Relaxed point defects in Tl3InO6 (R-3)

Each is one defect in a periodic cell, named by the atoms that it adds and removes. Nearby atoms may have rearranged, and its site needn't be the most stable one. Unless it was free, the lattice is the bulk crystal's, which may come from another functional.

One O vacancy (In8O47Tl24, charge +2), loosely relaxed in r2SCAN:
79
Lattice="0 0 -11.3173 -9.407 5.4311 -3.7724 9.407 5.4311 -3.7724" pbc="T T T"
O 0.663 9.311 -17.418
In -4.649 8.176 -16.993
Tl -1.429 9.015 -16.452
O 2.847 8.326 -15.882
O -5.445 4.418 -14.318
O 3.918 4.44 -14.287
O -1.133 9.357 -14.287
O 7.79 5.653 -13.789
O -1.658 5.706 -13.736
Tl -3.867 6.032 -13.739
Tl 5.565 5.999 -13.707
O 0.997 6.679 -13.666
Tl 2.398 8.444 -13.712
O 0.523 3.802 -13.615
In -4.689 2.706 -13.191
In 0.006 10.853 -13.209
Tl -1.509 3.769 -12.666
Tl -7.068 5.085 -12.683
Tl 2.317 5.112 -12.67
O -5.741 6.843 -12.741
O 3.712 6.842 -12.682
Tl -0.889 7.616 -12.701
O -3.091 7.957 -12.713
O 2.869 2.951 -12.127
O -3.642 4.272 -12.112
O 5.849 4.274 -12.14
O 0.754 9.121 -12.136
O -1.113 3.883 -10.552
O -7.538 5.202 -10.526
O 1.85 5.24 -10.51
O -0.776 7.19 -10.495
O 0.983 1.312 -10.009
Tl 6.122 4.565 -9.95
O -4.069 6.605 -9.952
Tl 0.873 8.709 -9.975
Tl 2.377 3.06 -9.944
Tl -3.289 4.536 -9.908
O 5.333 6.645 -9.873
O 3.06 8.409 -9.887
In -0.009 5.441 -9.421
Tl -6.132 6.282 -8.967
O -1.014 9.708 -9.008
Tl -0.868 2.132 -8.922
O -3.062 2.495 -8.923
O -5.349 4.214 -8.926
O 4.055 4.242 -8.942
Tl 3.249 6.32 -8.912
Tl -2.401 7.799 -8.929
O 0.736 3.693 -8.367
O -1.874 5.619 -8.35
O 7.536 5.648 -8.334
O 1.102 6.981 -8.329
In 4.672 2.696 -7.561
In -4.698 2.721 -7.516
In 0.063 10.738 -7.492
O -0.752 1.706 -6.75
O -5.73 6.629 -6.782
O -2.779 7.96 -6.766
O 3.629 6.606 -6.734
O 3.049 2.904 -6.162
Tl 0.863 3.254 -6.188
Tl 6.955 5.668 -6.226
Tl -2.296 5.756 -6.165
O -3.684 4.019 -6.12
O 5.655 3.951 -6.117
Tl 1.457 7.228 -6.14
O -0.99 4.102 -5.151
Tl -5.567 4.911 -5.16
O -7.858 5.363 -5.237
O -0.623 6.937 -5.163
Tl -2.371 2.388 -5.139
Tl 3.807 4.851 -5.136
O 1.624 5.184 -5.14
O 1.12 1.506 -4.564
O -3.941 6.449 -4.586
O 5.484 6.402 -4.573
In -0.007 5.412 -3.765
O -2.65 2.45 -2.83
Tl 1.617 1.913 -2.476

One Tl vacancy (In8O48Tl23, charge -3), loosely relaxed in r2SCAN:
79
Lattice="0 0 -11.3173 -9.407 5.4311 -3.7724 9.407 5.4311 -3.7724" pbc="T T T"
O 0.651 9.327 -17.507
Tl -1.454 9.024 -16.488
O 2.832 8.344 -15.892
O -5.465 4.412 -14.315
O 3.958 4.447 -14.287
O -1.105 9.324 -14.292
O 7.649 5.373 -13.877
O 0.65 3.923 -13.726
O -1.637 5.652 -13.738
Tl -3.837 5.967 -13.686
Tl 5.627 6.062 -13.68
O 0.984 6.755 -13.72
Tl 2.395 8.488 -13.708
In 4.693 2.722 -13.18
Tl -1.445 3.618 -12.71
Tl -7.111 5.099 -12.711
Tl 2.321 5.095 -12.725
O -5.656 6.802 -12.679
O 3.664 6.841 -12.725
Tl -0.864 7.591 -12.689
O -3.052 7.921 -12.679
O 2.812 2.909 -12.109
O -3.621 4.214 -12.129
O 5.772 4.22 -12.072
O 0.766 9.145 -12.102
In -0.026 0.099 -11.25
In -4.704 8.127 -11.306
In 4.692 8.134 -11.311
O -1.105 4.115 -10.656
O 1.878 5.267 -10.582
O -7.545 5.212 -10.519
O -0.752 7.182 -10.516
O 1.1 1.254 -9.897
Tl 2.317 3.017 -9.906
Tl -3.193 4.464 -9.904
Tl 6.147 4.542 -9.928
O -4.028 6.588 -9.924
O 5.31 6.617 -9.888
O 3.061 8.358 -9.925
Tl 0.86 8.732 -9.914
In 0.004 5.409 -9.434
In 9.398 5.434 -9.414
O 4.094 4.191 -8.982
O -3.151 2.51 -8.929
O -5.374 4.254 -8.913
Tl 3.205 6.234 -8.933
Tl -6.13 6.307 -8.926
Tl -2.38 7.806 -8.928
O -1.002 9.573 -8.942
O 1.092 7.016 -8.368
O 7.515 5.547 -8.296
O -1.828 5.644 -8.312
O 1.198 4.091 -8.248
O 3.588 6.616 -6.777
O -2.886 7.88 -6.76
O -5.796 6.623 -6.737
O -0.777 1.719 -6.609
Tl 0.793 3.215 -6.323
Tl -2.334 5.752 -6.153
Tl 1.433 7.265 -6.188
O 3.067 2.893 -6.139
O -3.725 4.023 -6.128
O 5.675 4.011 -6.13
Tl 7.08 5.753 -6.143
In 4.698 8.139 -5.687
Tl -2.355 2.356 -5.182
O -1.01 4.164 -5.181
Tl -5.588 4.876 -5.151
O 1.629 5.23 -5.191
O -0.648 6.969 -5.17
Tl 3.805 4.869 -5.145
O -7.787 5.246 -5.139
O 5.436 6.428 -4.595
O 1.14 1.497 -4.535
O -3.961 6.431 -4.537
In 0.008 5.433 -3.802
O -2.826 2.509 -3.008
Tl 1.449 1.836 -2.396
O -0.638 1.539 -1.414

One Tl vacancy (In8O48Tl23, charge -2, atomic moments summing to 0.8 μB), loosely relaxed in r2SCAN:
79
Lattice="0 0 -11.3173 -9.407 5.4311 -3.7724 9.407 5.4311 -3.7724" pbc="T T T"
O 0.636 9.334 -17.489
In -4.726 8.117 -16.949
Tl -1.446 9.026 -16.47
O 2.832 8.355 -15.895
O -5.457 4.413 -14.31
O 3.914 4.403 -14.3
O -1.093 9.328 -14.28
O 7.664 5.439 -13.798
O 0.647 3.917 -13.723
O -1.63 5.654 -13.724
Tl 5.596 5.908 -13.734
Tl -3.832 5.977 -13.69
O 1.012 6.743 -13.705
Tl 2.409 8.477 -13.72
O 3.748 6.834 -12.754
Tl -1.441 3.611 -12.713
Tl -7.101 5.102 -12.705
Tl 2.322 5.083 -12.721
O -5.642 6.802 -12.671
Tl -0.855 7.594 -12.682
O -3.046 7.927 -12.672
O 2.807 2.896 -12.108
O -3.619 4.213 -12.135
O 5.767 4.187 -12.071
O 0.793 9.139 -12.102
In 4.67 8.127 -11.276
In -0.032 0.104 -11.234
O -1.137 4.124 -10.636
O 1.879 5.286 -10.593
O -7.507 5.21 -10.487
O -0.774 7.194 -10.504
Tl -3.177 4.603 -9.965
O 1.127 1.245 -9.909
Tl 2.322 3.022 -9.903
Tl 6.157 4.542 -9.924
O -4.063 6.641 -9.893
O 5.322 6.617 -9.905
O 3.051 8.356 -9.93
Tl 0.845 8.738 -9.904
In 0.006 5.423 -9.432
O -3.176 2.505 -8.998
O -5.256 4.212 -8.966
O 4.095 4.203 -8.992
Tl 3.203 6.236 -8.929
Tl -6.135 6.308 -8.924
Tl -2.381 7.836 -8.904
O -1.012 9.595 -8.916
O 1.089 7.024 -8.373
O 1.174 4.072 -8.271
O 7.522 5.547 -8.295
O -1.839 5.654 -8.315
In 4.695 2.719 -7.54
O 3.576 6.626 -6.78
O -5.801 6.588 -6.746
O -2.887 7.895 -6.747
O -0.788 1.722 -6.62
Tl 0.784 3.225 -6.333
O 3.048 2.9 -6.153
O -3.722 4.012 -6.15
Tl -2.331 5.753 -6.151
Tl 1.421 7.273 -6.19
O 5.671 4.019 -6.129
Tl 7.081 5.755 -6.144
In 4.695 8.136 -5.687
In -0.001 0.004 -5.636
Tl -2.355 2.359 -5.171
O -1.017 4.171 -5.179
Tl 3.782 4.863 -5.175
O 1.616 5.235 -5.2
O -0.649 6.972 -5.158
Tl -5.59 4.86 -5.141
O -7.795 5.235 -5.133
O 5.415 6.413 -4.593
O 1.139 1.493 -4.534
O -3.955 6.407 -4.547
In 0.009 5.431 -3.796
O -2.83 2.503 -3.004
Tl 1.439 1.825 -2.391
O -0.644 1.543 -1.396

One In vacancy (In7O48Tl24, charge -3), relaxed in r2SCAN:
79
Lattice="0 0 -11.3173 -9.407 5.4311 -3.7724 9.407 5.4311 -3.7724" pbc="T T T"
O 0.661 9.244 -17.47
Tl -1.387 9.108 -16.619
O 2.872 8.368 -15.86
O -5.431 4.416 -14.309
O 3.948 4.447 -14.306
O -1.075 9.333 -14.328
O 0.696 3.926 -13.726
O -1.623 5.64 -13.683
O 7.675 5.667 -13.702
Tl -3.833 5.969 -13.7
Tl 5.568 5.992 -13.679
O 1.013 6.758 -13.715
Tl 2.384 8.529 -13.722
Tl -7.194 5.108 -12.846
Tl -1.435 3.603 -12.733
Tl 2.322 5.095 -12.712
O -5.657 6.791 -12.684
O 3.71 6.847 -12.73
Tl -0.828 7.63 -12.689
O -3.047 7.934 -12.696
O 2.866 2.935 -12.103
O -3.58 4.235 -12.105
O 5.81 4.192 -12.087
O 0.786 9.167 -12.084
O -7.545 5.264 -10.553
O -0.726 7.126 -10.552
O -1.108 3.95 -10.537
O 1.878 5.217 -10.533
Tl 6.194 4.534 -9.951
O 3.052 8.295 -9.955
O 1.071 1.38 -9.925
Tl 2.404 3.044 -9.905
Tl -3.251 4.56 -9.928
O -4.073 6.637 -9.909
O 5.345 6.606 -9.942
Tl 0.826 8.787 -9.792
In 0 5.431 -9.433
Tl -0.826 2.075 -9.075
O 4.074 4.225 -8.957
Tl -2.403 7.817 -8.962
O -3.052 2.567 -8.911
O -5.346 4.256 -8.925
Tl -6.194 6.328 -8.916
Tl 3.251 6.302 -8.939
O -1.071 9.482 -8.943
O 0.726 3.735 -8.315
O -1.877 5.645 -8.334
O 7.544 5.598 -8.313
O 1.107 6.912 -8.33
In -4.704 2.716 -7.547
In 4.704 2.715 -7.547
O -0.786 1.695 -6.783
O 3.579 6.628 -6.761
O -5.81 6.67 -6.779
O -2.866 7.927 -6.764
O 3.047 2.927 -6.17
Tl 0.828 3.231 -6.178
O 5.657 4.071 -6.182
Tl -2.322 5.767 -6.154
O -3.711 4.015 -6.137
Tl 1.435 7.259 -6.134
Tl 7.194 5.754 -6.02
In 0 0 -5.661
O -1.013 4.104 -5.152
Tl -5.568 4.87 -5.187
Tl 3.832 4.894 -5.166
O -7.675 5.195 -5.164
O 1.622 5.221 -5.184
Tl -2.385 2.333 -5.145
O -0.696 6.935 -5.141
O -3.948 6.415 -4.561
O 5.431 6.447 -4.557
O 1.075 1.528 -4.538
In 0 5.431 -3.775
O -2.872 2.494 -3.007
Tl 1.386 1.753 -2.247
In -4.704 2.715 -1.888
In 4.703 2.715 -1.888
O -0.662 1.618 -1.396

One In vacancy (In7O48Tl24, charge -2, atomic moments summing to 0.9 μB), loosely relaxed in r2SCAN:
79
Lattice="0 0 -11.3173 -9.407 5.4311 -3.7724 9.407 5.4311 -3.7724" pbc="T T T"
O 0.658 9.255 -17.397
Tl -1.393 9.101 -16.603
O 2.887 8.361 -15.852
O -5.446 4.425 -14.302
O 3.943 4.446 -14.305
O -1.086 9.335 -14.322
O 0.701 3.932 -13.721
O -1.618 5.637 -13.674
O 7.694 5.679 -13.719
Tl -3.829 5.969 -13.7
Tl 5.559 5.978 -13.696
O 1.009 6.765 -13.711
Tl 2.388 8.523 -13.717
Tl -7.179 5.108 -12.824
Tl -1.44 3.598 -12.739
Tl 2.316 5.099 -12.708
O -5.673 6.802 -12.697
O 3.716 6.84 -12.719
Tl -0.83 7.636 -12.689
O -3.05 7.93 -12.693
O 2.861 2.927 -12.103
O -3.578 4.238 -12.109
O 5.819 4.2 -12.097
O 0.779 9.167 -12.073
O -1.105 3.943 -10.54
O 1.877 5.224 -10.525
O -7.535 5.256 -10.542
O -0.725 7.16 -10.527
Tl 6.185 4.537 -9.951
O 1.048 1.375 -9.93
Tl 2.414 3.046 -9.921
Tl -3.249 4.557 -9.936
O -4.077 6.635 -9.913
O 5.329 6.615 -9.939
O 3.041 8.32 -9.949
Tl 0.832 8.784 -9.784
In 0 5.431 -9.433
Tl -0.832 2.078 -9.082
O 4.076 4.227 -8.954
O -3.041 2.541 -8.918
O -5.329 4.247 -8.927
Tl -6.186 6.324 -8.916
Tl 3.249 6.305 -8.93
Tl -2.415 7.815 -8.945
O -1.048 9.486 -8.935
O 0.725 3.703 -8.338
O -1.877 5.638 -8.341
O 7.534 5.606 -8.324
O 1.105 6.919 -8.326
In -4.703 2.715 -7.547
In 4.703 2.715 -7.547
O -0.779 1.695 -6.793
O 3.578 6.623 -6.757
O -5.819 6.661 -6.77
O -2.862 7.936 -6.764
O 3.05 2.932 -6.174
Tl 0.83 3.226 -6.177
O 5.673 4.059 -6.17
Tl -2.316 5.763 -6.158
O -3.716 4.022 -6.148
Tl 1.439 7.265 -6.127
Tl 7.178 5.753 -6.043
In 0 -0.001 -5.661
O -1.009 4.097 -5.155
Tl -5.56 4.884 -5.171
Tl 3.829 4.892 -5.167
O 1.618 5.225 -5.192
Tl -2.388 2.34 -5.149
O -7.694 5.183 -5.149
O -0.702 6.93 -5.145
O -3.944 6.416 -4.562
O 5.445 6.437 -4.565
O 1.085 1.526 -4.545
In 0 5.431 -3.775
O -2.888 2.501 -3.014
Tl 1.393 1.761 -2.264
In -4.704 2.715 -1.888
In 4.703 2.715 -1.888
O -0.658 1.606 -1.47

One interstitial O atom (In8O49Tl24, charge -2), loosely relaxed in r2SCAN:
81
Lattice="0 0 -11.3173 -9.407 5.4311 -3.7724 9.407 5.4311 -3.7724" pbc="T T T"
In 4.623 8.188 -16.968
Tl -1.294 9.198 -16.447
O 2.745 8.369 -15.888
O -0.002 10.859 -15.629
In -0.003 5.504 -15.046
O -5.511 4.475 -14.289
O 3.963 4.454 -14.309
O -1.24 9.137 -14.136
O 7.693 5.628 -14.024
O 0.643 3.932 -13.688
O -1.659 5.621 -13.654
Tl -3.893 5.968 -13.655
Tl 5.578 6.011 -13.748
Tl 2.44 8.485 -13.662
O 1.03 6.736 -13.645
In 4.781 2.766 -13.194
Tl -1.464 3.575 -12.696
Tl -7.32 5.139 -12.671
Tl 2.336 5.104 -12.707
O -5.802 6.813 -12.655
O 3.73 6.84 -12.698
Tl -0.901 7.572 -12.64
O -3.157 7.857 -12.629
O 2.897 2.955 -12.154
O -3.62 4.212 -12.072
O 5.878 4.301 -12.116
O 0.764 9.152 -12.143
In -4.763 8.111 -11.275
O -1.119 3.852 -10.518
O 1.875 5.201 -10.536
O -0.744 7.07 -10.525
O -7.292 5.213 -10.364
O 1.022 1.39 -10.245
Tl 2.416 3.027 -9.974
Tl 0.9 8.653 -9.998
Tl -3.221 4.508 -9.884
Tl 6.132 4.509 -9.893
O -4.038 6.615 -9.884
O 5.32 6.603 -9.874
O 3.085 8.339 -9.914
In 0.004 5.34 -9.423
O -0.985 9.529 -9.102
Tl -0.794 1.952 -8.897
O -2.999 2.434 -8.882
O -5.224 4.2 -8.856
O 4.06 4.212 -8.928
Tl -6.105 6.295 -8.869
Tl 3.253 6.285 -8.935
Tl -2.363 7.806 -8.924
O 7.547 5.626 -8.375
O 1.111 6.874 -8.382
O 0.787 3.625 -8.342
O -1.839 5.622 -8.3
In -4.641 2.682 -7.501
O 3.57 6.635 -6.764
O -5.748 6.685 -6.754
O -2.773 7.969 -6.743
O -0.869 1.941 -6.591
O 0.695 9.283 -6.481
Tl 7.044 5.757 -6.228
Tl 1.416 7.257 -6.204
O 3.06 2.956 -6.103
Tl 0.839 3.304 -6.119
O 5.683 4.019 -6.143
O -3.709 4.057 -6.11
Tl -2.293 5.82 -6.111
In 0.002 0.001 -5.859
O -7.756 5.247 -5.33
Tl 3.82 4.9 -5.161
O 1.619 5.241 -5.152
Tl -2.398 2.428 -5.097
O -1.027 4.241 -5.084
Tl -5.577 4.911 -5.15
O -0.605 7.049 -5.112
O 1.102 1.515 -4.602
O 5.401 6.463 -4.609
O -3.948 6.46 -4.527
O -2.912 2.539 -2.98
Tl 1.468 1.886 -2.457
O -0.661 1.523 -1.561
In 0.002 0.004 -0.172

One interstitial O atom (In8O49Tl24, charge -1, atomic moments summing to 0.9 μB), relaxed in r2SCAN:
81
Lattice="0 0 -11.3173 -9.407 5.4311 -3.7724 9.407 5.4311 -3.7724" pbc="T T T"
O 0.709 9.281 -17.76
In 4.654 8.172 -16.976
Tl -1.371 9.119 -16.558
O 2.778 8.358 -15.876
O -0.085 10.706 -15.577
In -0.011 5.499 -15.058
O -5.49 4.46 -14.287
O 3.938 4.451 -14.297
O -1.183 9.238 -14.22
O 7.7 5.645 -13.979
O 0.636 3.94 -13.69
O -1.652 5.644 -13.655
Tl -3.87 5.972 -13.675
Tl 5.554 6.008 -13.745
O 1.01 6.756 -13.661
Tl 2.431 8.492 -13.661
In 4.74 2.752 -13.192
Tl -1.453 3.585 -12.69
Tl -7.245 5.085 -12.656
Tl 2.314 5.105 -12.698
O -5.755 6.817 -12.672
O 3.707 6.841 -12.691
Tl -0.881 7.592 -12.653
O -3.094 7.926 -12.695
O 2.857 2.925 -12.13
O -3.608 4.216 -12.087
O 5.861 4.286 -12.133
O 0.743 9.159 -12.134
O -1.121 3.846 -10.512
O 1.865 5.186 -10.53
O -0.739 7.089 -10.524
O -7.318 5.241 -10.381
O 1 1.307 -10.052
Tl 2.4 3.015 -9.951
Tl 0.892 8.658 -9.966
Tl -3.232 4.51 -9.903
Tl 6.14 4.561 -9.933
O -4.033 6.625 -9.93
O 5.323 6.624 -9.877
O 3.069 8.339 -9.912
In -0.006 5.349 -9.427
O -0.981 9.532 -9.056
O 4.07 4.217 -8.955
Tl -0.85 1.98 -8.866
O -3.032 2.435 -8.887
O -5.239 4.214 -8.874
Tl -6.08 6.325 -8.894
Tl 3.248 6.281 -8.932
Tl -2.366 7.804 -8.945
O 7.554 5.633 -8.373
O 1.109 6.868 -8.371
O 0.769 3.626 -8.343
O -1.86 5.619 -8.321
In -4.668 2.695 -7.506
In 4.682 2.708 -7.537
O 3.58 6.629 -6.762
O -5.764 6.674 -6.761
O -2.815 7.954 -6.766
O -0.838 1.913 -6.607
O 5.704 4.025 -6.157
Tl 7.073 5.758 -6.211
Tl 1.431 7.25 -6.2
O 3.079 2.969 -6.136
Tl 0.856 3.326 -6.131
O -3.717 4.049 -6.114
Tl -2.311 5.8 -6.135
In 0.027 0.038 -5.764
O -7.755 5.255 -5.29
Tl 3.832 4.891 -5.161
Tl -2.398 2.433 -5.104
O -1.025 4.229 -5.105
Tl -5.58 4.905 -5.145
O 1.624 5.245 -5.145
O -0.622 7.027 -5.146
O 1.124 1.55 -4.599
O 5.414 6.446 -4.603
O -3.95 6.457 -4.54
O -2.875 2.528 -2.973
Tl 1.465 1.884 -2.452
O -0.636 1.526 -1.514
In 0.016 0.01 -0.13

One interstitial Tl atom (In8O48Tl25, charge +3), loosely relaxed in r2SCAN:
81
Lattice="0 0 -11.3173 -9.407 5.4311 -3.7724 9.407 5.4311 -3.7724" pbc="T T T"
O 0.657 9.39 -17.295
Tl -1.711 8.71 -16.57
O 2.918 8.362 -15.902
O 3.909 4.42 -14.289
O -1.073 9.411 -14.322
Tl -3.732 6.023 -13.826
O 0.991 6.773 -13.751
O 0.637 3.921 -13.702
O -1.583 5.667 -13.737
Tl 5.557 5.936 -13.691
Tl 2.392 8.464 -13.721
O 7.804 5.598 -13.522
Tl -1.429 3.613 -12.751
Tl -6.689 5.026 -12.798
O -5.63 6.87 -12.834
Tl 2.284 5.115 -12.696
O 3.704 6.829 -12.728
Tl -0.834 7.568 -12.679
O -3.016 7.971 -12.749
O -3.611 4.277 -12.198
O 2.786 2.913 -12.071
O 5.781 4.155 -12.13
O 0.803 9.091 -12.042
Tl 9.406 5.43 -11.852
In 4.675 8.15 -11.359
In 0.001 0.002 -11.246
O -1.128 4.091 -10.626
O -7.616 5.228 -10.546
O 1.875 5.267 -10.516
O -0.766 7.24 -10.499
Tl -3.347 4.621 -10.053
Tl 6.135 4.56 -9.95
O 5.37 6.618 -9.977
O -4.115 6.658 -9.963
Tl 2.363 3.084 -9.917
O 3.076 8.352 -9.934
Tl 0.882 8.719 -9.842
O 0.947 1.305 -9.749
In 0.018 5.542 -9.454
O -3.133 2.553 -9.06
Tl -1.006 2.559 -9.022
O 4.063 4.241 -8.957
O -5.394 4.264 -8.979
Tl -2.414 7.818 -8.979
Tl 3.288 6.327 -8.923
Tl -6.138 6.353 -8.908
O -1.008 9.554 -8.833
O 0.71 3.78 -8.356
O -1.897 5.596 -8.427
O 7.472 5.622 -8.271
O 1.132 6.995 -8.299
In 4.721 2.74 -7.587
O -2.978 7.837 -6.855
O -0.719 1.655 -6.777
O -5.886 6.578 -6.728
O 3.626 6.606 -6.745
Tl -2.324 5.652 -6.28
O 3.048 2.902 -6.206
Tl 0.882 3.273 -6.176
O -3.706 3.968 -6.192
O 5.696 4.023 -6.16
Tl 7.109 5.74 -6.07
Tl 1.492 7.276 -6.146
In 4.791 8.078 -5.681
O -0.642 6.872 -5.29
In 0.001 0.001 -5.203
O -0.995 4.06 -5.204
Tl -5.562 4.861 -5.207
O 1.644 5.224 -5.181
Tl -2.433 2.37 -5.136
Tl 3.838 4.851 -5.15
O -7.768 5.214 -5.06
O -3.894 6.421 -4.654
O 1.133 1.583 -4.497
O 5.493 6.387 -4.526
In 0.013 5.405 -3.813
O -5.299 4.365 -3.083
O -2.754 2.474 -2.955
Tl 1.418 1.839 -2.298
In 4.6 2.675 -1.909
O -0.629 1.527 -1.291

One interstitial In atom (In9O48Tl24, charge +3), loosely relaxed in r2SCAN:
81
Lattice="0 0 -11.3173 -9.407 5.4311 -3.7724 9.407 5.4311 -3.7724" pbc="T T T"
O 0.641 9.411 -17.213
Tl -1.715 8.701 -16.549
O 2.932 8.35 -15.903
O -1.05 9.471 -14.381
O 3.908 4.417 -14.29
Tl -3.729 6.02 -13.829
O 0.983 6.771 -13.758
O 0.637 3.913 -13.707
O -1.581 5.666 -13.744
Tl 5.566 5.931 -13.683
Tl 2.379 8.465 -13.734
O 7.83 5.601 -13.441
Tl -6.678 5.027 -12.778
O -5.617 6.874 -12.841
O -3.001 7.985 -12.767
Tl -1.423 3.615 -12.744
Tl 2.284 5.112 -12.696
O 3.699 6.829 -12.735
Tl -0.831 7.575 -12.688
O -3.607 4.278 -12.2
O 2.773 2.904 -12.065
O 5.763 4.149 -12.131
O 0.797 9.097 -12.049
In 4.663 8.156 -11.368
In 0.001 0.002 -11.209
O -1.125 4.092 -10.621
O -7.679 5.218 -10.605
O 1.873 5.27 -10.516
O -0.771 7.254 -10.498
Tl -3.347 4.624 -10.056
Tl 6.142 4.571 -9.963
O 5.372 6.626 -9.984
O -4.116 6.659 -9.971
Tl 2.353 3.078 -9.909
O 3.07 8.356 -9.939
Tl 0.874 8.734 -9.84
O 0.938 1.28 -9.668
In 0.017 5.554 -9.455
O -3.142 2.562 -9.066
Tl -1.011 2.567 -9.002
O 4.065 4.245 -8.963
O -5.413 4.271 -8.997
Tl -2.419 7.822 -8.973
Tl 3.286 6.329 -8.922
Tl -6.146 6.353 -8.917
O -1.009 9.559 -8.8
O 0.714 3.798 -8.357
O -1.9 5.6 -8.428
O 7.479 5.625 -8.278
O 1.13 7.011 -8.292
In 0 -0.001 -8.105
In 4.733 2.746 -7.595
O -0.68 1.605 -6.836
O -2.98 7.839 -6.849
O -5.896 6.567 -6.726
O 3.629 6.606 -6.745
Tl -2.327 5.651 -6.283
O 3.054 2.897 -6.214
Tl 0.889 3.261 -6.189
O -3.707 3.967 -6.199
O 5.703 4.026 -6.165
Tl 7.126 5.74 -6.067
Tl 1.49 7.286 -6.137
In 4.801 8.073 -5.683
O -0.644 6.859 -5.296
In 0.001 0.001 -5.247
O -0.99 4.039 -5.221
Tl -5.563 4.855 -5.201
O 1.646 5.221 -5.187
Tl -2.429 2.363 -5.145
Tl 3.841 4.852 -5.149
O -7.772 5.211 -5.027
O -3.895 6.417 -4.656
O 1.132 1.575 -4.505
O 5.508 6.38 -4.52
In 0.013 5.391 -3.822
O -5.3 4.361 -3.078
O -2.739 2.471 -2.953
Tl 1.41 1.824 -2.296
In 4.591 2.668 -1.91
O -0.624 1.526 -1.258

O in place of one Tl atom (In8O49Tl23, charge +1, atomic moments summing to 1.7 μB), loosely relaxed in r2SCAN:
80
Lattice="0 0 -11.3173 -9.407 5.4311 -3.7724 9.407 5.4311 -3.7724" pbc="T T T"
O 0.435 9.375 -17.418
Tl -1.467 8.913 -16.421
O 2.758 8.378 -15.931
O 3.79 4.339 -14.317
O -5.503 4.423 -14.322
O -1.106 9.35 -14.293
Tl 5.359 5.832 -13.781
O 0.604 3.886 -13.706
O -1.65 5.64 -13.742
Tl -3.852 5.981 -13.712
O 1.003 6.709 -13.707
Tl 2.416 8.433 -13.721
O 7.731 6.027 -13.606
In 0.041 10.781 -13.134
Tl -1.478 3.602 -12.701
Tl -7.087 5.113 -12.662
Tl 2.237 5.068 -12.666
O -5.626 6.817 -12.655
O 3.722 6.848 -12.699
Tl -0.863 7.532 -12.662
O -3.031 7.955 -12.713
O -3.659 4.223 -12.164
O 5.86 4.285 -12.198
O 2.821 2.901 -12.091
O 0.791 9.071 -12.093
In 0.093 0.096 -11.281
In 4.642 8.143 -11.263
O -1.205 4.191 -10.634
O 1.845 5.296 -10.545
O -0.794 7.237 -10.455
O -7.451 5.164 -10.424
Tl -3.208 4.686 -10.016
O 5.384 6.626 -9.977
O 1.183 1.205 -9.919
Tl 2.346 3.027 -9.893
Tl 6.176 4.559 -9.933
O -4.073 6.696 -9.874
O 3.049 8.34 -9.898
Tl 0.825 8.713 -9.893
In -0.021 5.429 -9.392
O -1.609 1.761 -9.076
O -2.844 2.312 -8.992
O -5.109 4.148 -9.014
O 4.113 4.24 -9.004
Tl -6.116 6.305 -8.946
Tl 3.216 6.262 -8.928
Tl -2.392 7.869 -8.867
O -1.049 9.648 -8.785
O 1.059 3.966 -8.313
O 7.561 5.629 -8.317
O -1.865 5.684 -8.293
O 1.081 7.021 -8.332
In 4.734 2.747 -7.557
O -5.845 6.585 -6.779
O 3.572 6.629 -6.77
O -0.691 1.679 -6.652
O -2.867 7.98 -6.715
Tl 0.885 3.308 -6.29
O 3.075 2.911 -6.181
Tl -2.332 5.718 -6.163
Tl 1.394 7.287 -6.18
O -3.717 3.989 -6.149
O 5.698 4.058 -6.14
Tl 7.113 5.763 -6.131
In -4.746 8.109 -5.65
In 4.661 8.145 -5.683
O -0.997 4.059 -5.195
Tl 3.784 4.861 -5.217
O -7.802 5.221 -5.232
O 1.619 5.235 -5.189
O -0.648 6.873 -5.183
Tl -2.415 2.37 -5.11
Tl -5.601 4.862 -5.14
O 1.08 1.55 -4.622
O -3.948 6.41 -4.587
O 5.394 6.418 -4.529
In -0.001 5.38 -3.792
O -2.854 2.461 -2.945
Tl 1.426 1.851 -2.427
O -0.634 1.555 -1.344
